Relaxed structures from a DFT study of interstitial O near the interface of amorphous Al2O3 on amorphous InGaZn4O7

They can include metastable forms and reference structures, such as a clean host or a free molecule. Learned potentials proposed many of the starting structures, and made any amorphous part.

A periodic cell (Al52Ga11In11O156Zn44, charge +1, net moment 1 μB), relaxed in HSE06:
274
Lattice="11 0 0 0 11 0 0 0 25.5228" pbc="T T T"
Al 3.648 1.38 0.002
Zn 3.393 4.473 0.072
Zn 0.559 1.369 0.181
O 8.494 7.695 0.204
Al 10.654 4.606 0.336
Zn 2.174 7.071 0.432
Zn 10.468 7.907 0.371
Zn 5.086 8.694 0.391
Ga 6.661 0.542 0.474
In 7.426 5.772 0.549
O 5.348 4.31 0.586
O 7 9.751 0.594
O 3.195 8.893 0.779
Zn 8.59 2.378 1.375
O 2.917 5.683 1.485
O 6.006 7.211 1.453
O 3.966 1.874 1.679
O 10.422 1.621 1.816
O 6.872 1.417 2.092
O 7.744 4.078 2.058
O 10.8 4.524 2.138
O 0.846 7.665 2.075
In 7.729 8.47 2.138
In 5.687 3.205 2.407
Zn 4.442 6.523 2.4
Zn 1.282 5.769 2.605
Zn 2.361 8.946 2.613
O 8.769 6.761 2.791
Zn 10.702 10.956 2.764
O 9.492 9.471 2.939
Ga 3.045 0.992 3.026
O 1.658 10.723 3.042
Zn 0.322 2.836 3.14
O 4.793 4.902 3.416
Zn 10.422 7.76 3.505
O 3.774 7.935 3.633
In 8.915 4.875 3.655
O 6.952 9.646 3.695
O 4.372 0.005 3.818
Zn 6.292 0.607 3.804
O 2.158 2.479 3.781
O 5.491 2.47 4.377
O 1.866 5.499 4.483
Zn 5.261 8.952 4.456
Ga 8.667 10.056 4.625
O 10.192 3.381 4.723
In 3.32 3.921 4.695
O 10.284 0.194 4.787
O 0.864 8.375 4.841
Zn 5.71 5.747 4.9
Zn 2.569 7.343 5.079
O 9.909 6.262 5.188
Zn 1.019 10.322 5.167
O 7.52 4.966 5.278
O 7.668 0.488 5.427
O 6.355 7.38 5.588
Zn 4.244 0.493 5.697
In 0.341 4.836 5.812
O 8.924 8.656 5.788
Zn 9.593 1.673 5.854
Ga 8.129 6.872 5.917
In 6.331 3.217 6.139
O 4.592 4.617 6.138
O 2.397 0.231 6.195
O 5.054 9.754 6.208
In 10.733 7.93 6.606
O 1.798 3.59 6.689
O 3.248 7.729 6.842
Zn 6.587 10.805 6.935
O 5.33 1.463 7.028
O 8.065 2.256 6.994
Zn 1.549 1.652 7.078
Zn 5.338 8.147 7.26
Zn 2.781 9.593 7.433
O 0.578 6.17 7.483
O 0.744 9.476 7.465
O 10.695 1.52 7.61
O 8.725 6.927 7.752
Zn 4.746 5.107 8.016
O 6.362 4.035 8.134
Zn 2.357 6.796 8.251
Ga 2.032 3.847 8.543
O 5.634 6.747 8.547
O 6.735 9.626 8.452
Zn 4.237 1.162 8.598
Zn 0.041 10.808 8.639
Zn 7.007 2.385 8.844
Zn 9.958 2.83 8.796
Zn 7.379 5.644 8.827
O 2.565 2.115 8.892
O 3.834 10.289 8.928
Zn 10.273 5.738 8.993
O 3.167 5.128 9.131
In 8.317 8.525 9.155
O 8.853 4.41 9.294
O 0.478 4.004 9.488
O 9.505 10.132 9.688
O 5.699 1.406 9.935
O 2.368 7.736 9.872
O 8.575 2.029 10.057
Zn 5.697 10.229 10.108
O 1.173 10.977 10.244
O 10.464 7.122 10.311
O 7.561 7.068 10.415
Zn 5.549 7.263 10.414
In 2.853 9.609 10.698
Ga 8.573 0.361 10.833
In 2.148 1.689 10.994
Ga 8.424 3.666 11.128
Ga 1.107 7.271 11.088
O 4.771 8.832 11.244
O 6.606 3.892 11.319
Zn 3.485 5.104 11.264
Ga 5.403 2.465 11.404
Zn 10.797 9.983 11.415
O 7.189 10.366 11.363
O 3.704 3.176 11.476
Zn 0.433 4.412 11.461
O 3.495 0.313 11.813
O 9.6 4.917 11.836
Zn 8.99 6.971 11.755
O 4.962 6.138 11.958
O 1.729 5.778 12.066
O 1.213 8.829 12.051
O 9.811 0.453 12.157
O 0.737 2.651 12.173
O 9.419 8.678 12.649
Zn 6.479 5.287 12.785
O 8.446 2.619 12.873
Zn 4.741 7.849 12.992
Zn 7.746 9.582 13.04
O 5.636 1.624 13.126
Ga 10.188 1.988 13.148
Al 4.127 0.524 13.418
O 8.008 6.244 13.6
Zn 0.028 8.585 13.704
Zn 9.666 5.283 13.803
O 3.012 7.537 13.879
Al 2.013 6.075 14.041
Ga 7.115 2.406 14.122
Zn 4.315 3.249 14.104
O 6.357 8.33 14.104
Zn 1.577 2.667 14.167
O 2.727 4.424 14.223
O 0.217 6.665 14.215
O 3.201 1.653 14.284
O 6.192 4.058 14.335
O 4.236 9.98 14.337
O 0.197 1.234 14.427
O 10.506 3.712 14.389
O 7.212 10.649 14.608
Al 2.862 8.919 14.949
O 1.246 9.626 14.851
Al 7.577 7.312 14.975
Al 5.798 9.763 15.259
Al 0.364 10.992 15.571
O 7.802 1.884 15.768
O 9.063 7.807 15.835
Al 8.127 0.176 15.988
O 4.342 5.69 15.99
O 1.81 6.011 15.966
Al 0.17 6.712 16.044
O 9.709 10.408 15.96
Al 10.751 3.763 16.107
Al 2.952 4.447 16.131
Al 5.893 4.773 16.059
O 4.596 3.242 16.163
O 1.488 3.253 16.247
O 6.814 6.369 16.22
O 5.335 0.154 16.556
O 10.1 5.407 16.574
O 3.189 8.405 16.59
O 6.391 8.898 16.695
O 7.391 4.149 16.981
Al 9.729 8.953 16.971
O 0.895 0.539 17.07
Al 4.841 1.776 17.112
O 0.331 8.183 17.067
O 9.841 2.868 17.246
Al 3.517 6.501 17.391
Al 1.616 1.997 17.524
Al 7.955 2.526 17.531
Al 8.553 5.348 17.541
O 7.737 0.015 17.73
Al 6.429 7.449 17.787
Al 1.921 8.644 17.827
O 3.281 1.519 17.924
O 3.055 4.744 17.9
Al 6.087 10.237 17.976
O 6.164 2.33 18.21
O 5.031 6.546 18.415
O 7.787 6.587 18.557
O 2.423 7.192 18.618
O 9.471 9.419 18.666
O 2.217 10.028 18.834
O 1.09 2.949 18.909
O 8.786 1.892 19.094
Al 10.194 3.061 19.099
O 9.175 4.568 19.098
O 5.982 8.809 19.069
Al 8.94 0.131 19.238
Al 3.326 0.333 19.238
O 5.082 0.113 19.318
Al 2.501 4.195 19.441
Al 5.723 3.101 19.716
O 3.918 3.118 20.042
O 6.451 4.69 20.06
O 1.145 5.283 20.07
Al 8.19 5.623 20.145
Al 5.194 5.936 20.062
O 0.732 8.404 20.143
Al 10.007 8.501 20.06
O 10.682 0.229 20.239
Al 2.039 6.958 20.325
Al 1.19 10.135 20.41
O 9.325 6.999 20.462
O 3.565 5.602 20.607
Al 5.043 8.652 20.563
O 7.751 10.798 20.556
Al 6.099 0.349 20.848
O 2.447 0.428 20.783
O 10.545 2.996 20.939
O 3.315 8.351 20.97
O 5.841 2.058 21.134
O 5.856 7.16 21.177
Al 0.605 4.316 21.399
Al 10.769 1.387 21.654
O 9.519 9.168 21.651
O 5.309 9.989 21.665
Al 4.148 2.635 21.79
O 2.235 3.721 22.023
O 8.4 5.542 22.022
O 1.843 6.652 22.127
Al 9.03 7.29 22.19
Al 8.393 10.449 22.223
O 0.941 10.088 22.352
O 9.289 1.038 22.522
Al 3.298 5.351 22.47
Al 2.347 0.321 22.582
O 4.722 4.101 22.668
Al 2.979 8.075 22.739
O 3.936 1.168 22.786
O 1.071 1.628 22.937
O 10.846 4.784 22.943
O 6.855 0.321 23
O 7.629 7.894 23.028
O 4.209 6.834 23.141
Al 5.963 7.21 23.062
O 7.713 3.315 23.197
Al 9.05 4.55 23.287
O 10.442 7.483 23.277
Al 10.61 9.308 23.357
Al 5.073 10.573 23.381
Al 7.979 1.613 23.536
O 3.26 9.849 23.473
Al 6.173 4.144 23.642
Al 0.848 6.364 23.648
Al 1.648 3.276 23.76
O 8.945 9.9 23.902
O 2.272 5.101 24.044
O 6.488 5.789 24.124
O 5.761 8.85 24.101
O 1.949 7.874 24.222
Al 7.672 8.866 24.566
O 3.039 2.796 24.767
Al 2.119 9.599 24.985
O 5.049 0.379 25.084
O 0.411 3.202 25.112
O 9.052 4.729 25.085
O 0.294 9.541 25.068
O 5.921 3.303 25.219
O 8.093 1.448 25.259
O 0.333 6.158 25.415
O 2.18 0.36 25.459

A periodic cell (Al104Ga22In22O311Zn88), relaxed in HSE06:
547
Lattice="11 11 0 -11 11 0 0 0 25.5228" pbc="T T T"
Al -7.345 12.375 0.009
Al 3.623 12.35 0.03
Zn 3.567 15.408 0.03
Zn 3.411 4.45 0.086
Zn 0.579 1.357 0.216
O -2.449 7.774 0.163
Zn 0.55 12.351 0.18
O 5.518 14.897 0.163
O -2.477 18.697 0.171
Al -0.312 4.601 0.339
Al -0.319 15.586 0.316
Zn 2.192 7.046 0.417
Zn -0.502 7.924 0.401
Zn 5.09 8.624 0.382
Zn -5.91 8.69 0.365
Zn 2.219 18.011 0.393
Zn -0.504 18.887 0.406
Ga 6.649 11.481 0.503
Ga -4.341 11.556 0.465
O 7 9.708 0.573
O -3.988 9.77 0.558
O -5.642 15.272 0.605
In -3.513 16.758 0.593
In -3.432 5.841 0.657
O -7.801 8.871 0.77
O 3.202 8.869 0.774
O -4.997 7.233 1.403
O 6.009 7.171 1.435
Zn -2.396 13.347 1.386
Zn 8.618 13.291 1.421
O 2.994 16.625 1.418
O 2.938 5.676 1.481
O -7.027 12.863 1.685
O 3.96 12.87 1.687
O -0.559 1.575 1.837
O -0.572 12.578 1.816
O -3.231 3.98 2.053
O -0.15 4.502 2.125
O 0.847 7.647 2.095
In 7.747 8.423 2.111
In -3.269 8.478 2.096
O -4.115 12.395 2.089
O 6.864 12.357 2.102
O -3.235 15.036 2.065
O -0.131 15.484 2.097
O 0.877 18.608 2.071
In 5.72 14.203 2.255
Zn -6.539 6.543 2.365
Zn 4.461 6.498 2.421
In -5.287 14.188 2.448
O -2.372 6.601 2.54
Zn 1.314 5.742 2.607
Zn -8.648 8.923 2.615
Zn 2.377 8.93 2.616
Zn 1.358 16.705 2.568
O -2.23 17.659 2.646
Zn -0.309 10.924 2.782
Zn 10.734 10.913 2.818
O -1.479 9.377 2.95
O -1.479 20.404 2.927
O -9.312 10.714 3.01
O 1.668 10.707 3.042
Ga -7.939 11.981 3.042
Ga 3.054 11.983 3.043
Zn 0.328 13.811 3.148
Zn 0.331 2.815 3.167
O 4.881 15.894 3.297
O 4.788 4.878 3.435
Zn -0.523 7.727 3.547
Zn -0.549 18.693 3.501
In -2.082 4.84 3.627
O -7.212 7.928 3.615
O 3.784 7.926 3.63
O -4.048 9.59 3.644
O 6.939 9.562 3.626
In -2.06 15.848 3.656
O 2.184 2.477 3.795
O -6.584 11.043 3.842
O 4.385 11.024 3.844
Zn -4.647 11.617 3.844
Zn 6.293 11.636 3.846
O 2.176 13.464 3.791
Zn -5.736 8.966 4.441
O -5.342 13.49 4.427
O 5.531 13.551 4.353
O 1.953 16.463 4.443
O 1.888 5.516 4.486
Zn 5.292 8.925 4.46
Ga -2.353 10.008 4.605
Ga 8.629 10.002 4.575
In 3.448 14.873 4.616
O -0.806 3.42 4.689
O -0.791 14.411 4.678
In 3.313 3.92 4.752
Zn -5.245 5.733 4.833
O -0.725 11.172 4.779
O 10.268 11.162 4.799
O 0.9 19.374 4.827
Zn 5.71 5.716 4.926
O 0.907 8.412 4.876
O -1.073 6.335 5.016
Zn 2.591 7.354 5.093
Zn 1.039 10.363 5.132
O -1.039 17.288 5.103
Zn 2.592 18.32 5.065
O -3.428 5.017 5.282
Zn -10.023 10.307 5.28
O 7.655 11.415 5.342
O -3.44 16.027 5.29
O -3.313 11.404 5.392
O -4.65 7.381 5.562
O 6.33 7.37 5.602
Zn -6.718 11.516 5.719
Zn 4.247 11.475 5.73
In 0.319 4.857 5.766
O -2.078 8.642 5.803
In 0.392 15.825 5.753
O -2.086 19.624 5.766
Ga -2.878 6.87 5.911
Zn 9.404 12.529 5.943
Ga -2.884 17.862 5.92
Zn -1.585 12.525 5.962
O 4.636 15.65 6.079
O 5.071 9.747 6.204
O -5.944 9.751 6.209
O 2.394 11.22 6.215
O -8.576 11.252 6.195
In -4.53 14.225 6.225
In 6.439 14.224 6.176
O -6.38 15.593 6.157
In -0.259 7.973 6.612
In -0.264 18.915 6.573
O 1.79 3.606 6.66
O 1.801 14.582 6.692
O 3.24 18.73 6.837
O 3.239 7.732 6.864
Zn -4.38 10.797 6.926
Zn 6.622 10.807 6.905
Zn 1.516 1.666 7.04
O 5.364 12.462 7.021
O -5.613 12.458 7.051
Zn 1.516 12.66 7.053
O 8.179 13.452 7.141
Zn -5.67 8.131 7.229
O -2.793 13.463 7.175
Zn 5.321 8.153 7.268
O 0.538 6.178 7.43
Zn -8.185 9.605 7.416
O 0.572 17.166 7.443
O 0.739 20.495 7.411
Zn 2.757 9.593 7.465
O -0.3 1.475 7.6
O 0.75 9.44 7.571
O -0.299 12.465 7.617
O -2.281 6.907 7.736
O -2.273 17.921 7.745
Zn 4.693 5.111 8.033
Zn 4.679 16.119 7.968
O 6.249 15.044 8.185
O -4.726 15.051 8.228
Zn 2.333 17.798 8.239
Zn 2.314 6.802 8.253
O 6.752 9.65 8.448
Ga 1.965 3.845 8.527
O -5.407 6.757 8.54
O -4.247 9.635 8.458
Ga 1.973 14.84 8.543
Zn -1.303 2.86 8.551
O 5.598 6.763 8.562
Zn -6.761 12.191 8.592
Zn 4.236 12.185 8.584
Zn -1.284 13.867 8.572
Zn 0.048 21.819 8.633
Zn 0.037 10.835 8.674
Zn -3.698 5.633 8.832
Zn -3.994 13.367 8.829
Zn 6.987 13.372 8.802
O -7.165 10.31 8.929
O 3.834 10.304 8.936
O -8.446 13.131 8.887
O 2.561 13.124 8.911
Zn -3.678 16.644 8.859
Zn -0.767 5.732 8.97
Zn -0.742 16.732 8.969
O 3.099 5.13 9.131
In -2.673 8.517 9.146
In 8.319 8.524 9.142
O 3.12 16.126 9.125
O -2.219 4.469 9.345
O 0.388 4.014 9.414
O 0.402 15.01 9.441
O -2.198 15.48 9.366
O -1.504 10.131 9.716
O 9.513 10.126 9.688
O 2.373 7.732 9.885
O -5.313 12.409 9.949
O 5.685 12.406 9.939
O 2.363 18.744 9.862
Zn -5.296 10.246 10.101
Zn 5.699 10.247 10.101
O 8.556 13.044 10.076
O -2.431 13.051 10.1
O -9.824 10.963 10.244
O -0.546 7.127 10.287
O 1.172 10.972 10.281
O -0.535 18.128 10.289
O -3.462 7.096 10.42
Zn -5.471 7.281 10.402
Zn 5.532 7.285 10.421
O -3.457 18.105 10.43
In -8.147 9.615 10.691
In 2.847 9.616 10.704
Ga -2.435 11.38 10.844
Ga 8.574 11.372 10.817
In -8.857 12.689 10.975
In 2.147 12.695 10.994
Ga -2.58 3.677 11.11
Ga 1.093 7.266 11.081
Ga -2.571 14.689 11.126
Ga 1.105 18.265 11.078
O -6.235 8.847 11.246
Zn 3.478 16.105 11.236
Zn 3.467 5.105 11.251
O 4.764 8.853 11.257
Zn 0.403 4.399 11.384
Zn -0.219 9.974 11.415
O -3.829 10.4 11.386
O 7.191 10.378 11.363
Ga -5.595 13.478 11.406
Ga 5.404 13.468 11.403
O -4.39 14.896 11.375
O 6.604 14.889 11.364
Zn 0.41 15.406 11.403
Zn -0.21 20.969 11.399
O -7.299 14.18 11.489
O 3.707 14.182 11.512
Zn -2.019 6.96 11.739
Zn -2.006 17.963 11.739
O -1.404 4.927 11.845
O -7.526 11.317 11.827
O 3.484 11.319 11.83
O -1.395 15.94 11.865
O -6.05 6.146 11.95
O 4.945 6.143 11.959
O 1.702 5.766 12.059
O 1.197 8.816 12.056
O 1.718 16.773 12.063
O 1.207 19.819 12.05
O 0.732 2.657 12.153
O -1.209 11.43 12.191
O 9.803 11.432 12.16
O 0.733 13.662 12.171
O -1.594 8.657 12.659
O -1.585 19.659 12.66
Zn -4.53 5.297 12.783
Zn -4.528 16.303 12.795
O -2.539 2.629 12.891
O -2.533 13.642 12.905
Zn -6.261 7.855 12.984
Zn 4.731 7.852 12.991
Zn -3.251 9.588 13.035
Zn 7.75 9.585 13.03
Ga -0.808 1.975 13.123
O -5.373 12.638 13.143
O 5.631 12.628 13.14
Ga -0.807 12.98 13.137
Al -6.885 11.537 13.424
Al 4.116 11.536 13.43
O -3 6.238 13.614
O -2.998 17.244 13.625
Zn 0.021 8.587 13.705
Zn 0.032 19.583 13.7
Zn -1.334 5.281 13.796
Zn -1.331 16.292 13.816
O 3.003 7.537 13.883
O 3.017 18.541 13.89
Al 2.002 6.072 14.032
Al 2.019 17.078 14.039
Zn 1.568 2.692 14.147
O -4.653 8.33 14.112
O 6.342 8.332 14.109
Ga -3.882 13.424 14.124
Ga 7.119 13.416 14.119
Zn -6.686 14.251 14.099
Zn 4.314 14.255 14.085
O 2.731 4.431 14.226
O 0.217 6.674 14.226
Zn 1.571 13.699 14.16
O 2.737 15.438 14.241
O 0.236 17.676 14.248
O -6.766 9.991 14.344
O 4.226 9.988 14.349
O -7.813 12.662 14.297
O 3.19 12.666 14.298
O -4.811 15.067 14.35
O 6.191 15.064 14.343
O 0.195 1.246 14.42
O -0.459 3.734 14.393
O 0.199 12.257 14.438
O -0.453 14.745 14.407
O -3.782 10.643 14.619
O 7.215 10.639 14.616
O 1.246 20.633 14.849
O 1.242 9.635 14.854
Al -3.425 7.316 14.975
Al -8.137 8.928 14.952
Al 2.856 8.92 14.951
Al -3.436 18.32 14.983
Al -5.203 9.765 15.26
Al 5.792 9.764 15.258
Al -10.632 11.003 15.562
Al 0.374 11.01 15.573
O -1.948 7.827 15.837
O -3.198 12.89 15.776
O 7.798 12.884 15.773
O -1.971 18.831 15.861
O 4.34 5.69 16.002
O 1.809 6.004 15.974
Al 0.177 6.712 16.048
O -1.281 10.426 15.967
O 9.716 10.421 15.965
Al -2.869 11.184 15.989
Al 8.127 11.176 15.99
O 4.358 16.696 16.012
O 1.841 17.018 15.999
Al -0.238 3.778 16.11
Al 2.954 4.445 16.137
Al -0.228 14.783 16.122
Al 2.975 15.443 16.15
Al -5.107 15.777 16.064
Al 5.901 15.775 16.059
Al 0.208 17.712 16.07
O -4.167 6.371 16.237
O -6.406 14.245 16.17
O 4.597 14.247 16.167
O -4.2 17.377 16.231
O 1.494 3.257 16.255
O 1.504 14.267 16.27
O -0.904 5.42 16.583
O -7.813 8.422 16.598
O 3.181 8.4 16.591
O -5.663 11.162 16.559
O 5.334 11.163 16.562
O -0.882 16.428 16.601
O -4.632 8.898 16.703
O 6.357 8.898 16.703
O -3.606 4.152 16.979
Al -1.266 8.964 16.966
O -3.599 15.162 16.984
Al -1.268 19.965 16.976
O 0.331 8.185 17.067
O -10.095 11.539 17.065
O 0.909 11.553 17.074
Al -6.158 12.779 17.115
Al 4.849 12.784 17.115
O 0.334 19.194 17.075
O -1.15 2.875 17.242
O -1.148 13.888 17.253
Al 3.512 6.496 17.397
Al 3.512 17.499 17.404
Al 1.62 1.998 17.523
Al -2.46 5.369 17.535
Al 1.628 13.009 17.539
Al -3.037 13.539 17.53
Al 7.967 13.537 17.524
Al -2.438 16.36 17.551
O -3.26 11.008 17.73
O 7.738 11 17.733
Al -4.574 7.459 17.798
Al 6.422 7.451 17.791
Al 1.92 8.64 17.831
Al 1.925 19.657 17.835
O 3.054 4.738 17.913
O -7.716 12.522 17.933
O 3.294 12.534 17.942
O 3.08 15.736 17.93
Al -4.914 10.243 17.978
Al 6.083 10.238 17.979
O -4.831 13.338 18.209
O 6.175 13.333 18.211
O -5.974 6.564 18.434
O 5.023 6.553 18.427
O -3.216 6.598 18.571
O 2.419 7.187 18.62
O -3.219 17.59 18.565
O 2.422 18.201 18.627
O -1.52 9.42 18.663
O -1.51 20.433 18.675
O -8.79 10.038 18.848
O 2.228 10.028 18.828
O 1.09 2.944 18.913
O 1.103 13.95 18.931
Al -0.803 3.071 19.095
O -1.833 4.57 19.088
O -5.006 8.82 19.079
O 5.988 8.813 19.079
O -2.205 12.895 19.087
O 8.793 12.894 19.084
Al -0.799 14.071 19.104
O -1.824 15.575 19.108
Al -2.053 11.133 19.231
Al 8.939 11.136 19.241
Al 3.335 11.333 19.24
O -5.915 11.124 19.319
O 5.092 11.122 19.326
Al -7.673 11.339 19.25
Al 2.49 4.189 19.455
Al 2.531 15.193 19.483
Al -5.279 14.1 19.715
Al 5.75 14.098 19.722
Al -0.986 8.491 20.049
O -4.539 4.693 20.053
O 1.133 5.284 20.074
Al -2.81 5.62 20.148
Al -5.796 5.937 20.074
Al 5.186 5.931 20.069
O 0.739 8.404 20.129
O -7.084 14.112 20.055
O 3.957 14.112 20.096
O -4.554 15.688 20.06
O 1.158 16.294 20.071
Al -0.99 19.514 20.073
O -0.307 11.239 20.23
Al -2.814 16.631 20.15
O 0.735 19.414 20.165
Al 2.037 6.951 20.327
O 10.673 11.247 20.269
Al 2.043 17.964 20.336
Al -9.818 10.149 20.43
Al 1.193 10.134 20.406
O -1.652 6.983 20.462
O -3.243 10.801 20.544
O -1.676 18.012 20.462
O 3.557 5.594 20.613
Al -5.945 8.646 20.569
Al 5.049 8.641 20.569
O 7.76 10.81 20.565
O 3.587 16.58 20.633
O -8.55 11.427 20.796
O 2.452 11.417 20.776
O -0.466 3.017 20.935
Al -4.892 11.349 20.852
Al 6.106 11.344 20.859
O -0.453 14.013 20.943
O -7.671 8.335 20.975
O 3.319 8.34 20.972
O -5.149 13.061 21.133
O 5.907 13.066 21.145
O 5.857 7.149 21.184
O -5.133 7.16 21.186
Al 0.575 4.342 21.421
Al 0.607 15.334 21.404
O -1.467 9.171 21.628
Al -0.22 12.399 21.643
Al -0.256 1.42 21.673
O -5.696 9.995 21.656
O 5.313 9.979 21.664
O -1.485 20.186 21.657
Al -6.83 13.627 21.798
Al 4.254 13.639 21.841
O 2.209 3.739 22.03
O -2.617 5.544 22.022
O 2.225 14.745 22.03
O -2.604 16.551 22.02
O 1.836 6.645 22.13
O 1.859 17.643 22.135
Al -1.962 7.292 22.183
Al -2.589 10.456 22.204
Al 8.405 10.487 22.237
Al -1.968 18.297 22.191
O 0.956 10.075 22.341
O -10.061 10.092 22.369
Al 3.288 5.342 22.479
O -1.709 12.057 22.497
O 9.241 12.119 22.539
Al 3.305 16.336 22.501
Al -8.657 11.322 22.595
Al 2.362 11.319 22.566
Al -8.001 8.064 22.747
Al 2.979 8.069 22.74
O -6.279 15.097 22.679
O 3.969 12.147 22.76
O -7.063 12.166 22.785
O 4.73 15.081 22.813
O 1.063 1.633 22.934
O 1.089 12.617 22.916
O -0.162 15.808 22.937
O -0.203 4.796 22.961
O -3.358 7.937 22.996
O 7.629 7.895 23.024
O -4.138 11.325 22.979
O 6.842 11.319 23.003
O 4.207 6.823 23.145
Al -5.01 7.215 23.078
Al 5.966 7.197 23.073
O -6.769 6.822 23.157
O -3.29 14.321 23.194
Al -2.038 4.586 23.343
O -0.554 7.489 23.267
Al -1.954 15.557 23.287
O -0.55 18.487 23.264
Al -0.378 9.309 23.351
Al -5.925 10.567 23.377
Al 5.074 10.564 23.383
O 7.567 14.376 23.408
Al -0.384 20.304 23.373
O -7.735 9.84 23.468
O 3.261 9.851 23.476
Al -3.015 12.617 23.526
Al 7.903 12.656 23.556
Al 0.849 17.36 23.645
Al 0.834 6.36 23.652
Al -4.827 15.145 23.666
Al 1.65 3.268 23.766
Al 1.661 14.267 23.759
O -2.03 9.932 23.875
O 8.954 9.92 23.902
Al 6.051 15.218 24.002
O 2.268 5.095 24.056
O 5.751 8.843 24.092
O -5.233 8.867 24.078
O 2.291 16.086 24.069
O -4.501 16.787 24.147
O -4.446 5.877 24.207
O 1.951 7.87 24.218
O 1.955 18.867 24.216
Al -3.307 8.902 24.542
Al 7.688 8.861 24.555
O 3.025 13.741 24.756
O -7.954 13.787 24.765
Al -8.876 9.583 24.99
Al 2.124 9.586 24.987
O 0.421 3.184 25.118
O -1.919 4.753 25.122
O 0.304 9.543 25.06
O -5.949 11.38 25.073
O 5.05 11.404 25.081
O 0.393 14.17 25.07
O -1.932 15.719 25.082
O 0.301 20.525 25.079
O -2.899 12.449 25.247
O -5.082 14.275 25.222
O 8.019 12.461 25.277
O 0.348 6.166 25.421
O -8.811 11.352 25.435
O 0.342 17.148 25.4
O 2.172 11.331 25.494
